Relaxed structures: P42/m PdS(100) on I-42d AgInSe2(101)

2 cells of PdS(100) on 2 of AgInSe2(101), with [010] along [010]; the film is strained by +0.4% and −5.0% in the plane and +2.7% along its normal. The learned potential PET-MAD placed the film on the substrate, for up to three pairs of terminations. DFT then relaxed up to 6 Å on each side of the interface, with the rest of the substrate held and the rest of the film rigid, and the same atoms of each slab alone.

The interface (20 Ag, 20 In, 64 Pd, 64 S and 40 Se atoms), relaxed in r2SCAN+rVV10:
208
Lattice="6.1283 0 0 0 13.278 0 0 0 67.2" pbc="T T F"
Se 4.744 5.175 7.639
Se 1.68 11.814 7.639
Se 1.494 2.68 8.551
Se 4.558 9.319 8.551
In 2.665 0.447 8.927
In 5.729 7.086 8.927
In 3.045 4.545 9.45
In 6.109 11.184 9.45
Se 4.777 0.036 10.3
Se 1.713 6.675 10.3
Ag 0.228 2.178 10.783
Ag 3.292 8.817 10.783
Se 4.532 3.963 11.534
Se 1.468 10.602 11.534
Ag 6.113 5.971 12.178
Ag 3.049 12.61 12.178
Se 1.532 1.38 12.935
Se 4.596 8.019 12.935
In 3.064 3.378 13.586
In 0 10.017 13.586
Se 1.565 5.392 14.265
Se 4.629 12.031 14.265
In 0 0.766 14.945
In 3.064 7.405 14.945
Se 4.596 2.764 15.595
Se 1.532 9.403 15.595
Ag 0 4.793 16.304
Ag 3.064 11.432 16.304
Se 1.5 0.167 16.983
Se 4.564 6.806 16.983
Ag 3.064 2.18 17.663
Ag 0 8.819 17.663
Se 1.532 4.209 18.372
Se 4.596 10.848 18.372
In 3.064 6.207 19.022
In 0 12.846 19.022
Se 4.629 1.581 19.702
Se 1.565 8.22 19.702
In 0 3.595 20.381
In 3.064 10.234 20.381
Se 4.596 5.593 21.032
Se 1.532 12.232 21.032
Ag 3.064 0.982 21.741
Ag 0 7.621 21.741
Se 1.5 2.995 22.42
Se 4.564 9.634 22.42
Ag 3.064 5.009 23.1
Ag 0 11.648 23.1
Se 4.596 0.398 23.808
Se 1.532 7.037 23.808
In 0 2.396 24.459
In 3.064 9.035 24.459
Se 4.629 4.41 25.138
Se 1.565 11.049 25.138
In 0 6.423 25.818
In 3.064 13.062 25.818
Se 1.532 1.782 26.469
Se 4.596 8.421 26.469
Ag 3.064 3.811 27.177
Ag 0 10.45 27.177
Se 1.5 5.824 27.856
Se 4.564 12.463 27.856
Ag 0 1.198 28.536
Ag 3.064 7.837 28.536
Se 4.687 3.286 29.18
Se 1.399 9.78 29.232
In 2.924 11.817 29.735
In 0.053 5.289 29.964
Se 1.56 0.593 30.581
Se 4.469 7.033 30.819
In 3.1 2.627 31.137
In 5.969 9.097 31.266
Se 1.902 4.863 31.846
Se 4.333 11.121 31.768
Ag 0.207 12.623 32.502
Se 5.064 1.822 32.678
Se 1.758 8.359 32.859
Ag 0.184 4.025 33.486
Ag 4.411 6.325 33.536
Ag 2.372 11.284 33.521
Pd 0.075 9.809 33.999
Pd 1.517 6.384 34.299
S 4.056 1.092 34.535
S 4.784 8.232 35.203
Pd 5.952 13.119 35.231
S 4.72 4.453 35.276
S 4.806 11.123 35.313
Pd 2.974 2.961 35.496
Pd 3.01 9.688 35.71
S 1.417 1.375 36.065
S 1.661 4.787 36.07
S 1.648 7.854 36.097
S 1.602 11.532 36.113
Pd 2.819 6.355 37.339
Pd 5.83 8.045 37.321
Pd 2.747 13.124 37.291
Pd 5.834 4.668 37.354
Pd 5.825 11.271 37.428
Pd 5.76 1.578 37.478
S 3.897 7.923 38.644
S 3.867 11.577 38.639
S 3.853 1.306 38.693
S 3.935 4.881 38.684
Pd 2.52 3.115 39.142
Pd 2.514 9.741 39.078
S 0.803 4.651 39.417
S 0.792 8.198 39.403
S 0.799 1.589 39.451
S 0.81 11.272 39.452
Pd 4.141 6.427 40.474
Pd 4.141 13.066 40.474
Pd 5.717 3.109 40.676
Pd 5.717 9.748 40.676
Pd 1.162 6.427 40.879
Pd 1.162 13.066 40.879
S 4.554 1.566 41.955
S 4.555 4.65 41.955
S 4.554 8.205 41.955
S 4.555 11.289 41.955
Pd 2.843 3.108 42.264
Pd 2.843 9.747 42.264
S 1.485 1.29 42.677
S 1.49 4.927 42.677
S 1.485 7.929 42.677
S 1.49 11.566 42.677
Pd 5.716 1.423 43.989
Pd 5.717 4.793 43.989
Pd 2.653 6.429 43.988
Pd 5.716 8.062 43.989
Pd 5.717 11.433 43.989
Pd 2.653 13.068 43.988
S 3.82 1.29 45.301
S 3.817 4.926 45.298
S 3.82 7.929 45.301
S 3.817 11.565 45.298
Pd 2.462 3.108 45.711
Pd 2.462 9.747 45.711
S 0.75 1.566 46.023
S 0.752 4.651 46.019
S 0.75 8.205 46.023
S 0.752 11.29 46.019
Pd 4.141 6.427 47.098
Pd 4.141 13.066 47.098
Pd 5.717 3.109 47.299
Pd 5.717 9.748 47.299
Pd 1.162 6.427 47.503
Pd 1.162 13.066 47.503
S 4.554 1.566 48.579
S 4.555 4.65 48.579
S 4.554 8.205 48.579
S 4.555 11.289 48.579
Pd 2.843 3.108 48.887
Pd 2.843 9.747 48.887
S 1.485 1.29 49.301
S 1.49 4.927 49.301
S 1.485 7.929 49.301
S 1.49 11.566 49.301
Pd 5.716 1.423 50.612
Pd 5.717 4.793 50.612
Pd 2.653 6.429 50.612
Pd 5.716 8.062 50.612
Pd 5.717 11.433 50.612
Pd 2.653 13.068 50.612
S 3.82 1.29 51.924
S 3.817 4.926 51.922
S 3.82 7.929 51.924
S 3.817 11.565 51.922
Pd 2.462 3.108 52.335
Pd 2.462 9.747 52.335
S 0.75 1.566 52.647
S 0.752 4.651 52.643
S 0.75 8.205 52.647
S 0.752 11.29 52.643
Pd 4.141 6.427 53.722
Pd 4.141 13.066 53.722
Pd 5.717 3.109 53.923
Pd 5.717 9.748 53.923
Pd 1.162 6.427 54.127
Pd 1.162 13.066 54.127
S 4.511 1.57 55.184
S 4.512 4.647 55.183
S 4.513 8.208 55.153
S 4.514 11.286 55.151
Pd 2.797 3.108 55.538
Pd 2.806 9.746 55.483
S 1.437 1.284 55.943
S 1.44 4.933 55.944
S 1.444 7.943 55.94
S 1.449 11.554 55.941
Pd 5.635 1.376 57.202
Pd 5.638 4.84 57.201
Pd 5.617 8.233 57.183
Pd 5.621 11.26 57.179
Pd 2.54 6.437 57.288
Pd 2.543 13.061 57.287
S 3.707 8.005 58.49
S 3.709 11.49 58.484
S 3.712 1.27 58.708
S 3.712 4.948 58.699
Pd 2.404 9.749 59.045
Pd 2.289 3.108 59.135
Pd 5.073 3.109 59.323
S 0.401 8.616 59.35
S 0.405 10.883 59.343
S 0.559 1.493 59.406
S 0.56 4.727 59.407
Pd 5.21 6.619 59.574
Pd 5.217 12.87 59.568

The strained slab of P42/m PdS(100) alone (64 Pd and 64 S atoms), relaxed in r2SCAN+rVV10:
128
Lattice="6.1283 0 0 0 13.278 0 0 0 38.4" pbc="T T F"
Pd 0.068 6.257 6.933
Pd 0.069 13.22 6.931
S 4.937 1.889 7.143
S 4.937 4.309 7.142
S 4.715 8.102 7.124
Pd 0.185 9.739 7.125
S 4.716 11.375 7.124
Pd 2.965 3.1 7.426
Pd 2.994 9.739 7.38
S 1.573 7.908 7.81
S 1.573 11.57 7.81
S 1.617 1.36 7.975
S 1.617 4.84 7.975
Pd 2.756 6.415 9.219
Pd 2.755 13.063 9.219
Pd 5.839 1.586 9.309
Pd 5.84 4.613 9.309
Pd 5.782 8.008 9.293
Pd 5.782 11.469 9.293
S 3.883 1.29 10.547
S 3.883 4.91 10.546
S 3.867 7.916 10.562
S 3.866 11.562 10.562
Pd 2.52 3.1 11.019
Pd 2.498 9.738 10.977
S 0.806 1.564 11.348
S 0.806 4.636 11.348
S 0.786 8.193 11.312
S 0.787 11.284 11.312
Pd 4.137 6.419 12.374
Pd 4.137 13.058 12.374
Pd 5.713 3.1 12.576
Pd 5.713 9.739 12.576
Pd 1.158 6.419 12.779
Pd 1.158 13.058 12.779
S 4.55 1.558 13.855
S 4.551 4.642 13.855
S 4.55 8.197 13.855
S 4.551 11.281 13.855
Pd 2.838 3.1 14.164
Pd 2.838 9.739 14.164
S 1.481 1.282 14.577
S 1.486 4.919 14.577
S 1.481 7.921 14.577
S 1.486 11.558 14.577
Pd 5.712 1.415 15.889
Pd 5.713 4.785 15.888
Pd 2.649 6.421 15.888
Pd 5.712 8.054 15.889
Pd 5.713 11.424 15.888
Pd 2.649 13.06 15.888
S 3.815 1.282 17.201
S 3.813 4.918 17.198
S 3.815 7.921 17.201
S 3.813 11.557 17.198
Pd 2.458 3.1 17.611
Pd 2.458 9.739 17.611
S 0.746 1.558 17.923
S 0.748 4.643 17.919
S 0.746 8.197 17.923
S 0.748 11.282 17.919
Pd 4.137 6.419 18.998
Pd 4.137 13.058 18.998
Pd 5.713 3.1 19.199
Pd 5.713 9.739 19.199
Pd 1.158 6.419 19.403
Pd 1.158 13.058 19.403
S 4.55 1.558 20.479
S 4.551 4.642 20.479
S 4.55 8.197 20.479
S 4.551 11.281 20.479
Pd 2.838 3.1 20.787
Pd 2.838 9.739 20.787
S 1.481 1.282 21.201
S 1.486 4.919 21.201
S 1.481 7.921 21.201
S 1.486 11.558 21.201
Pd 5.712 1.415 22.512
Pd 5.713 4.785 22.512
Pd 2.649 6.421 22.512
Pd 5.712 8.054 22.512
Pd 5.713 11.424 22.512
Pd 2.649 13.06 22.512
S 3.815 1.282 23.824
S 3.813 4.918 23.822
S 3.815 7.921 23.824
S 3.813 11.557 23.822
Pd 2.458 3.1 24.235
Pd 2.458 9.739 24.235
S 0.746 1.558 24.547
S 0.748 4.643 24.543
S 0.746 8.197 24.547
S 0.748 11.282 24.543
Pd 4.137 6.419 25.622
Pd 4.137 13.058 25.622
Pd 5.713 3.1 25.823
Pd 5.713 9.739 25.823
Pd 1.158 6.419 26.027
Pd 1.158 13.058 26.027
S 4.507 1.562 27.083
S 4.508 4.639 27.083
S 4.509 8.2 27.053
S 4.51 11.278 27.051
Pd 2.793 3.1 27.438
Pd 2.802 9.738 27.383
S 1.433 1.276 27.843
S 1.436 4.925 27.844
S 1.44 7.935 27.84
S 1.445 11.546 27.841
Pd 5.631 1.368 29.102
Pd 5.633 4.832 29.101
Pd 5.613 8.225 29.083
Pd 5.617 11.252 29.079
Pd 2.535 6.429 29.188
Pd 2.539 13.053 29.187
S 3.703 7.997 30.39
S 3.705 11.482 30.384
S 3.708 1.262 30.608
S 3.708 4.94 30.599
Pd 2.4 9.741 30.945
Pd 2.285 3.1 31.035
Pd 5.069 3.101 31.223
S 0.397 8.608 31.25
S 0.401 10.875 31.244
S 0.555 1.485 31.306
S 0.556 4.719 31.306
Pd 5.206 6.611 31.474
Pd 5.213 12.862 31.468

The interface (20 Ag, 20 In, 64 Pd, 64 S and 40 Se atoms), relaxed in r2SCAN+rVV10:
208
Lattice="6.1283 0 0 0 13.278 0 0 0 67.2" pbc="T T F"
Se 4.161 1.218 7.62
Se 1.097 7.857 7.62
Ag 2.943 6.378 8.324
Ag 6.007 13.017 8.324
Ag 5.814 2.544 9.046
Ag 2.75 9.183 9.046
Se 4.758 5.061 9.39
Se 1.694 11.7 9.39
In 3.163 0.571 9.888
In 0.099 7.21 9.888
Se 1.633 2.544 10.714
Se 4.698 9.183 10.714
In 3.084 4.623 11.351
In 0.02 11.262 11.351
Se 1.527 6.586 11.993
Se 4.592 13.225 11.993
Ag 0 1.964 12.704
Ag 3.064 8.603 12.704
Se 4.564 3.978 13.384
Se 1.5 10.617 13.384
Ag 0 5.991 14.063
Ag 3.064 12.63 14.063
Se 1.532 1.38 14.772
Se 4.596 8.019 14.772
In 3.064 3.378 15.422
In 0 10.017 15.422
Se 1.565 5.392 16.102
Se 4.629 12.031 16.102
In 0 0.766 16.782
In 3.064 7.405 16.782
Se 4.596 2.764 17.432
Se 1.532 9.403 17.432
Ag 0 4.793 18.141
Ag 3.064 11.432 18.141
Se 1.5 0.167 18.82
Se 4.564 6.806 18.82
Ag 3.064 2.18 19.5
Ag 0 8.819 19.5
Se 1.532 4.209 20.208
Se 4.596 10.848 20.208
In 3.064 6.207 20.859
In 0 12.846 20.859
Se 4.629 1.581 21.538
Se 1.565 8.22 21.538
In 0 3.595 22.218
In 3.064 10.234 22.218
Se 4.596 5.593 22.869
Se 1.532 12.232 22.869
Ag 3.064 0.982 23.577
Ag 0 7.621 23.577
Se 1.5 2.995 24.257
Se 4.564 9.634 24.257
Ag 3.064 5.009 24.936
Ag 0 11.648 24.936
Se 4.596 0.398 25.645
Se 1.532 7.037 25.645
In 0 2.396 26.296
In 3.064 9.035 26.296
Se 4.629 4.41 26.975
Se 1.565 11.049 26.975
In 0 6.423 27.655
In 3.064 13.062 27.655
Se 1.532 1.782 28.305
Se 4.596 8.421 28.305
Ag 5.945 10.585 28.905
Ag 3.239 3.679 29.155
Se 1.605 5.754 29.547
Se 4.496 12.588 29.789
Ag 2.777 8.023 30.231
Ag 0.437 1 30.488
Se 1.338 10.017 30.989
Se 4.784 2.858 31.177
In 6.117 5.05 31.477
In 2.835 12.041 31.732
Se 4.665 7.117 31.945
Se 1.308 0.486 32.833
Se 2.073 4.354 32.84
In 0.322 8.74 33.121
Se 4.126 10.337 33.439
In 4.381 2.328 33.735
Pd 3.494 6.033 34.011
Pd 1.72 2.451 34.38
Pd 2.56 8.668 34.5
S 4.535 0.368 35.235
S 4.548 4.356 35.301
S 4.764 7.382 35.34
S 5.032 10.568 35.55
Pd 0.238 5.724 35.689
Pd 0.3 12.364 35.654
S 1.613 0.903 36.141
S 1.817 10.664 36.068
S 1.603 3.941 36.155
S 1.66 7.433 36.16
Pd 3.562 0.768 37.372
Pd 0.446 2.432 37.403
Pd 3.536 4.11 37.41
Pd 3.612 7.395 37.412
Pd 0.6 9.101 37.357
Pd 3.642 10.812 37.424
S 5.472 0.915 38.711
S 5.472 3.976 38.708
S 5.534 7.622 38.685
S 5.574 10.597 38.717
Pd 0.742 5.781 39.138
Pd 0.767 12.422 39.16
S 2.478 0.687 39.446
S 2.454 4.243 39.467
S 2.476 7.308 39.458
S 2.49 10.894 39.454
Pd 5.256 2.46 40.507
Pd 5.256 9.099 40.507
Pd 3.681 5.78 40.709
Pd 3.681 12.419 40.709
Pd 2.107 2.46 40.912
Pd 2.107 9.099 40.912
S 4.842 0.682 41.988
S 4.844 4.238 41.988
S 4.842 7.321 41.988
S 4.844 10.877 41.988
Pd 0.427 5.779 42.297
Pd 0.427 12.418 42.297
S 1.779 0.96 42.71
S 1.784 3.962 42.71
S 1.779 7.599 42.71
S 1.784 10.601 42.71
Pd 3.68 0.826 44.022
Pd 0.616 2.462 44.021
Pd 3.682 4.095 44.022
Pd 3.68 7.465 44.022
Pd 0.616 9.101 44.021
Pd 3.682 10.734 44.022
S 5.58 0.959 45.331
S 5.578 3.962 45.334
S 5.58 7.598 45.331
S 5.578 10.601 45.334
Pd 0.807 5.779 45.744
Pd 0.807 12.418 45.744
S 2.517 0.683 46.052
S 2.519 4.237 46.056
S 2.517 7.322 46.052
S 2.519 10.876 46.056
Pd 5.256 2.46 47.131
Pd 5.256 9.099 47.131
Pd 3.681 5.78 47.332
Pd 3.681 12.419 47.332
Pd 2.107 2.46 47.536
Pd 2.107 9.099 47.536
S 4.842 0.682 48.612
S 4.844 4.238 48.612
S 4.842 7.321 48.612
S 4.844 10.877 48.612
Pd 0.427 5.779 48.92
Pd 0.427 12.418 48.92
S 1.779 0.96 49.334
S 1.784 3.962 49.334
S 1.779 7.599 49.334
S 1.784 10.601 49.334
Pd 3.68 0.826 50.645
Pd 0.616 2.462 50.645
Pd 3.682 4.095 50.645
Pd 3.68 7.465 50.645
Pd 0.616 9.101 50.645
Pd 3.682 10.734 50.645
S 5.58 0.959 51.955
S 5.578 3.962 51.957
S 5.58 7.598 51.955
S 5.578 10.601 51.957
Pd 0.807 5.779 52.368
Pd 0.807 12.418 52.368
S 2.517 0.683 52.676
S 2.519 4.237 52.68
S 2.517 7.322 52.676
S 2.519 10.876 52.68
Pd 5.256 2.46 53.755
Pd 5.256 9.099 53.755
Pd 3.681 5.78 53.956
Pd 3.681 12.419 53.956
Pd 2.107 2.46 54.16
Pd 2.107 9.099 54.16
S 4.885 0.68 55.216
S 4.885 4.241 55.186
S 4.883 7.319 55.184
S 4.886 10.881 55.216
Pd 0.463 5.779 55.516
Pd 0.472 12.418 55.571
S 1.829 0.966 55.977
S 1.825 3.975 55.973
S 1.82 7.587 55.974
S 1.832 10.595 55.976
Pd 3.76 0.872 57.234
Pd 3.78 4.266 57.216
Pd 3.777 7.293 57.212
Pd 3.762 10.687 57.235
Pd 0.73 2.47 57.321
Pd 0.726 9.093 57.32
S 5.69 4.038 58.523
S 5.688 7.522 58.517
S 5.685 0.981 58.732
S 5.685 10.581 58.741
Pd 0.866 5.781 59.078
Pd 0.98 12.418 59.168
S 2.709 0.759 59.439
S 2.868 4.648 59.383
S 2.865 6.916 59.376
S 2.71 10.803 59.439
Pd 4.325 12.42 59.356
Pd 4.188 2.651 59.607
Pd 4.18 8.902 59.601
